Relaxed surfaces of Ba5Fe8Ru2As10 (I4/m)

Miller indices refer to the conventional cell with roughly a = 9.1 Å, c = 13.0 Å. A slab's termination, or an adsorbate's site, needn't be the most stable one. Unless it was free, the lattice is the bulk crystal's, which may come from another functional.

A (001) slab (20 As, 10 Ba, 16 Fe and 4 Ru atoms, net moment 0.1 μB), relaxed in r2SCAN with the first 20 atoms held:
50
Lattice="8.9271 0 0 0 8.9271 0 0 0 27.2117" pbc="T T F"
Ru 4.464 0 11.233
Fe 3.49 2.64 11.208
Fe 6.287 3.49 11.208
Ru 0 4.464 11.233
Fe 2.64 5.437 11.208
Fe 5.437 6.287 11.208
Fe 7.104 0.973 11.258
Fe 0.973 1.823 11.258
Fe 7.954 7.104 11.258
Fe 1.823 7.954 11.258
As 2.677 0.824 12.646
As 8.103 2.677 12.646
As 4.464 4.464 12.584
As 0.824 6.251 12.646
As 6.251 8.103 12.646
Ba 0 0 14.566
Ba 5.319 1.801 14.566
Ba 1.801 3.608 14.566
Ba 7.126 5.319 14.566
Ba 3.608 7.126 14.566
Ba 2.64 0.894 8.242
Ba 8.035 2.65 8.24
Ba 0.892 6.277 8.24
Ba 6.287 8.033 8.242
Ba 4.464 4.464 8.269
As 5.311 1.773 9.77
As 1.776 3.621 9.772
As 7.151 5.306 9.772
As 3.617 7.154 9.77
As 0 0 9.868
As 2.652 0.823 16.485
As 8.105 2.652 16.485
As 4.464 4.464 16.492
As 0.822 6.275 16.485
As 6.275 8.104 16.485
Ru 4.464 0 17.849
Fe 7.114 0.962 17.913
Fe 0.962 1.813 17.913
Fe 3.475 2.673 17.875
Fe 6.254 3.475 17.875
Ru 0 4.464 17.85
Fe 2.673 5.452 17.875
Fe 5.452 6.255 17.875
Fe 7.965 7.114 17.913
Fe 1.813 7.966 17.913
As 0 0 19.212
As 5.223 1.781 19.258
As 1.782 3.705 19.258
As 7.146 5.222 19.258
As 3.704 7.146 19.258
